Relaxed surfaces of CsK2Mg3F9 (Cmcm)

Miller indices refer to the conventional cell with roughly a = 4.0 Å, b = 50.9 Å, c = 4.0 Å. A slab's termination, or an adsorbate's site, needn't be the most stable one. Unless it was free, the lattice is the bulk crystal's, which may come from another functional.

A (010) slab (2 Cs, 18 F, 4 K and 6 Mg atoms), relaxed in r2SCAN+rVV10:
30
Lattice="3.9735 0 0 0 4.021 0 0 0 38.9552" pbc="T T F"
Cs 0 3.016 8.18
F 1.987 1.005 8.498
F 0 1.005 10.492
Mg 1.987 1.005 10.485
F 1.987 3.016 10.492
F 1.987 1.005 12.458
K 0 3.016 12.462
F 0 1.005 14.429
Mg 1.987 1.005 14.429
F 1.987 3.016 14.44
F 1.987 1.005 16.402
K 0 3.016 16.427
F 0 1.005 18.239
Mg 1.987 1.005 18.358
F 1.987 3.016 18.571
F 1.987 1.005 20.384
Mg 1.987 3.016 20.597
F 0 3.016 20.716
K 0 1.005 22.528
F 1.987 3.016 22.554
F 1.987 1.005 24.515
F 0 3.016 24.527
Mg 1.987 3.016 24.526
K 0 1.005 26.493
F 1.987 3.016 26.497
F 1.987 1.005 28.463
F 0 3.016 28.463
Mg 1.987 3.016 28.47
F 1.987 3.016 30.457
Cs 0 1.005 30.775

A (001) slab (6 Cs, 54 F, 12 K and 18 Mg atoms), relaxed in r2SCAN+rVV10:
90
Lattice="3.9735 0 0 -1.9868 25.4632 0 0 0 26.4326" pbc="T T F"
Cs 0 14.37 7.808
F 1.987 1.19 8.009
F 0 10.853 8.049
F 1.987 16.562 8.046
F 0 6.99 8.248
K 0 18.538 8.223
F 1.987 20.497 8.172
Mg 0 1.144 8.265
F 0 3.097 8.34
F 1.987 5.038 8.313
Mg 0 8.943 8.345
F 1.987 8.901 8.268
K 0 22.534 8.272
F 1.987 24.627 8.262
Mg 0 5.058 8.421
F 1.987 14.442 9.885
F 0 16.457 10.047
Mg 1.987 16.45 10.04
Cs 1.987 11.292 10.053
F 1.987 18.442 10.127
Mg 1.987 20.439 10.138
F 0 0.969 10.244
K 1.987 3.067 10.245
F 0 20.437 10.159
F 1.987 22.425 10.197
F 0 24.269 10.246
Mg 1.987 24.389 10.22
K 1.987 7.053 10.291
F 0 8.986 10.315
F 0 5.086 10.357
Cs 0 14.14 12.082
F 1.987 16.389 12.066
K 0 18.397 12.127
F 1.987 20.41 12.125
Mg 0 1.149 12.248
F 1.987 1.263 12.235
K 0 22.4 12.185
F 1.987 24.584 12.208
F 0 3.105 12.292
Mg 0 5.091 12.331
F 1.987 5.086 12.32
F 1.987 9.035 12.337
Mg 0 9.062 12.323
F 0 11.048 12.265
F 0 7.073 12.352
F 0 16.428 14.096
Mg 1.987 16.401 14.109
F 1.987 18.39 14.08
F 0 20.377 14.113
Mg 1.987 20.372 14.101
F 1.987 22.358 14.141
F 0 0.879 14.225
K 1.987 3.063 14.248
F 1.987 14.416 14.167
F 0 24.2 14.198
Mg 1.987 24.314 14.184
F 0 5.053 14.308
K 1.987 7.066 14.306
F 0 9.074 14.366
Cs 1.987 11.323 14.351
F 1.987 16.477 16.117
K 0 18.41 16.142
F 1.987 20.377 16.076
Mg 0 1.074 16.213
F 1.987 1.194 16.187
F 0 3.038 16.236
K 0 22.396 16.187
F 1.987 24.495 16.189
Mg 0 5.024 16.295
F 1.987 5.027 16.274
F 0 7.022 16.305
Mg 0 9.013 16.392
F 1.987 9.006 16.385
Cs 0 14.171 16.38
F 0 11.021 16.548
Mg 1.987 20.405 18.012
Mg 1.987 16.52 18.087
F 0 20.425 18.119
F 1.987 22.366 18.092
F 0 0.836 18.171
K 1.987 2.93 18.16
K 1.987 6.925 18.21
F 0 16.562 18.164
F 1.987 18.474 18.184
Mg 1.987 24.319 18.167
F 0 4.966 18.261
F 0 8.901 18.387
F 1.987 14.61 18.384
F 0 24.273 18.424
Cs 1.987 11.093 18.624

A (110) slab (6 Cs, 54 F, 12 K and 18 Mg atoms), relaxed in r2SCAN+rVV10:
90
Lattice="4.021 0 0 0 25.5406 0 0 0 28.0716" pbc="T T F"
F 1.005 1.5 8.231
K 3.016 3.161 8.232
F 1.005 5.208 8.411
Cs 3.016 11.264 8.544
K 3.016 7.1 8.617
F 1.005 9.095 8.605
F 3.016 14.787 9.038
F 1.005 16.713 9.429
Mg 3.016 16.657 9.489
F 3.016 18.614 9.549
F 1.005 20.551 9.839
Mg 3.016 20.513 9.889
F 3.016 22.477 9.86
F 1.005 24.597 10.036
F 3.016 0.776 10.114
Mg 1.005 1.122 10.081
F 1.005 3.079 10.344
Mg 3.016 24.346 10.271
Mg 1.005 5.06 10.356
F 3.016 5.054 10.388
F 1.005 7.052 10.524
Mg 1.005 9.035 10.596
F 3.016 9.029 10.606
F 1.005 11.045 10.613
Cs 1.005 14.172 10.986
F 3.016 16.447 11.442
K 1.005 18.356 11.586
F 3.016 20.351 11.822
K 1.005 22.26 11.961
F 1.005 1.022 12.052
F 3.016 24.05 12.133
K 3.016 2.948 12.19
F 1.005 4.959 12.338
K 3.016 6.927 12.494
F 1.005 8.921 12.618
Cs 3.016 11.154 12.813
F 3.016 14.22 13.203
F 1.005 16.22 13.44
Mg 3.016 16.188 13.429
F 3.016 18.171 13.609
Mg 3.016 20.136 13.789
F 1.005 20.166 13.763
F 3.016 0.595 14.041
Mg 1.005 0.827 13.976
F 3.016 22.127 13.964
F 1.005 24.328 14.031
F 1.005 2.796 14.108
Mg 3.016 24.095 14.096
Mg 1.005 4.786 14.283
F 3.016 4.757 14.309
F 1.005 6.752 14.463
Mg 1.005 8.734 14.643
F 3.016 8.703 14.631
F 1.005 10.703 14.869
Cs 1.005 13.769 15.258
F 3.016 16.001 15.454
K 1.005 17.995 15.578
F 3.016 19.964 15.733
F 1.005 0.873 15.939
K 1.005 21.975 15.882
F 3.016 23.901 16.02
K 3.016 2.663 16.111
F 1.005 4.571 16.25
K 3.016 6.566 16.486
F 1.005 8.475 16.629
Cs 3.016 10.75 17.086
F 3.016 13.878 17.458
F 1.005 15.893 17.466
Mg 3.016 15.888 17.475
F 3.016 17.87 17.547
F 1.005 19.868 17.683
Mg 3.016 19.863 17.716
F 3.016 21.844 17.728
Mg 1.005 0.577 17.801
F 3.016 0.326 18.036
Mg 3.016 23.8 17.991
F 1.005 24.146 17.958
F 1.005 2.446 18.211
Mg 1.005 4.41 18.183
F 3.016 4.372 18.233
F 1.005 6.309 18.523
F 3.016 8.21 18.642
Mg 1.005 8.265 18.582
F 1.005 10.135 19.034
Cs 1.005 13.658 19.528
F 3.016 15.828 19.467
K 1.005 17.822 19.455
F 3.016 19.715 19.661
K 1.005 21.761 19.84
F 3.016 23.422 19.841

A (021) slab (6 Cs, 54 F, 12 K and 18 Mg atoms), relaxed in r2SCAN+rVV10:
90
Lattice="3.9735 0 0 -1.9868 25.7788 0 0 0 29.736" pbc="T T F"
F 0 10.223 7.875
Mg 0 8.441 8.495
F 1.987 8.387 8.479
F 0 6.525 8.741
F 1.987 4.637 9.171
Mg 0 4.679 9.257
F 1.987 0.812 9.53
F 0 2.747 9.525
Cs 1.987 11.121 9.588
Mg 0 0.823 9.788
F 1.987 24.659 10.156
F 0 8.915 10.423
K 0 22.656 10.525
K 1.987 7.002 10.746
F 1.987 20.627 10.807
F 0 5.084 11.155
K 0 18.764 11.19
K 1.987 3.08 11.398
Cs 0 14.696 11.441
F 1.987 16.802 11.358
F 0 1.03 11.77
F 0 11.392 11.923
Mg 1.987 24.807 12.123
F 0 24.698 12.168
Mg 0 9.411 12.343
F 1.987 9.395 12.389
F 1.987 22.88 12.455
F 0 7.439 12.76
F 0 20.927 12.769
Mg 1.987 20.93 12.753
Mg 0 5.47 13.083
F 1.987 5.468 13.078
F 1.987 18.968 13.107
F 0 3.508 13.406
F 0 17.002 13.352
Mg 1.987 17.008 13.36
F 1.987 15 13.5
Mg 0 1.577 13.707
F 1.987 1.683 13.674
Cs 1.987 11.957 13.972
F 1.987 25.357 14.039
F 0 9.779 14.371
K 0 23.218 14.411
K 1.987 7.762 14.652
F 1.987 21.249 14.706
F 0 5.784 15.03
K 0 19.271 15.084
K 1.987 3.815 15.325
F 1.987 17.254 15.365
F 0 1.676 15.697
Cs 0 15.076 15.764
Mg 1.987 25.456 16.029
F 0 25.35 16.062
F 0 12.033 16.236
F 1.987 23.525 16.33
Mg 0 10.025 16.376
F 1.987 10.031 16.384
F 0 8.065 16.629
F 0 21.566 16.658
Mg 1.987 21.563 16.653
Mg 0 6.103 16.983
F 1.987 6.107 16.967
F 1.987 19.595 16.976
F 0 4.153 17.281
F 0 17.638 17.347
Mg 1.987 17.623 17.393
Mg 0 2.226 17.613
F 1.987 2.336 17.568
F 1.987 15.641 17.813
F 0 0.224 17.966
Cs 1.987 12.337 18.295
K 0 23.954 18.338
F 0 10.232 18.378
K 1.987 8.27 18.546
F 1.987 21.949 18.581
F 0 6.406 18.929
K 0 20.032 18.99
K 1.987 4.377 19.211
F 1.987 18.118 19.313
F 0 2.374 19.58
Mg 0 0.431 19.948
Cs 0 15.912 20.148
F 1.987 0.442 20.206
F 1.987 24.286 20.211
Mg 1.987 22.354 20.479
F 0 22.396 20.565
F 1.987 20.508 20.995
Mg 1.987 18.592 21.24
F 0 18.646 21.256
F 1.987 16.81 21.861

A (130) slab (6 Cs, 54 F, 12 K and 18 Mg atoms), relaxed in r2SCAN+rVV10:
90
Lattice="4.021 0 0 0 26.1515 0 0 0 29.1244" pbc="T T F"
F 3.016 15.983 7.86
Mg 3.016 17.707 8.613
F 1.005 17.767 8.606
F 3.016 19.597 9.009
F 1.005 1.887 9.156
K 3.016 3.507 9.433
Cs 1.005 14.959 9.486
F 1.005 21.427 9.652
Mg 3.016 21.384 9.677
F 1.005 5.489 9.985
F 3.016 23.306 9.978
K 3.016 7.269 10.499
F 3.016 17.089 10.492
F 1.005 25.337 10.522
Mg 3.016 25.058 10.714
F 1.005 9.217 10.828
F 3.016 0.871 10.893
Mg 1.005 1.199 10.913
K 1.005 18.946 10.974
Cs 3.016 11.285 11.075
F 1.005 3.066 11.517
F 3.016 20.857 11.549
F 3.016 14.504 11.786
Mg 1.005 4.999 11.876
F 3.016 4.992 11.903
K 1.005 22.707 12.018
F 1.005 6.921 12.398
Mg 3.016 16.436 12.362
F 1.005 16.456 12.401
F 3.016 24.432 12.493
F 1.005 0.746 12.836
Mg 1.005 8.844 12.798
F 3.016 8.848 12.796
F 3.016 18.368 12.922
F 1.005 10.823 13.107
K 3.016 2.61 13.31
F 1.005 20.313 13.419
Mg 3.016 20.282 13.434
F 1.005 4.561 13.808
Cs 1.005 13.789 13.784
F 3.016 22.21 13.958
K 3.016 6.465 14.322
F 3.016 15.91 14.345
Mg 3.016 24.121 14.431
F 1.005 24.354 14.401
Mg 1.005 0.219 14.694
F 3.016 26.137 14.724
F 1.005 8.43 14.779
K 1.005 17.876 14.803
F 1.005 2.13 15.167
Cs 3.016 10.552 15.341
F 3.016 19.779 15.317
F 3.016 4.028 15.705
Mg 1.005 4.058 15.69
K 1.005 21.73 15.814
F 3.016 13.518 16.017
F 1.005 5.973 16.202
F 1.005 15.492 16.329
Mg 3.016 15.497 16.326
F 3.016 23.594 16.288
F 1.005 26.059 16.632
F 3.016 7.884 16.724
F 3.016 17.419 16.726
Mg 1.005 7.904 16.762
K 3.016 1.634 17.106
F 1.005 19.348 17.221
Mg 3.016 19.341 17.248
F 1.005 9.836 17.339
F 1.005 3.483 17.576
F 3.016 21.274 17.608
Cs 1.005 13.055 18.049
K 3.016 5.394 18.151
Mg 3.016 23.141 18.211
F 1.005 23.469 18.232
F 3.016 15.123 18.297
Mg 1.005 25.434 18.41
F 1.005 7.251 18.633
K 1.005 17.071 18.626
F 3.016 25.155 18.602
F 1.005 1.035 19.147
F 3.016 18.851 19.139
Mg 1.005 2.957 19.448
F 3.016 2.913 19.472
Cs 3.016 9.381 19.638
K 1.005 20.834 19.691
F 3.016 22.453 19.969
F 1.005 4.743 20.116
Mg 1.005 6.633 20.511
F 3.016 6.574 20.519
F 1.005 8.358 21.265
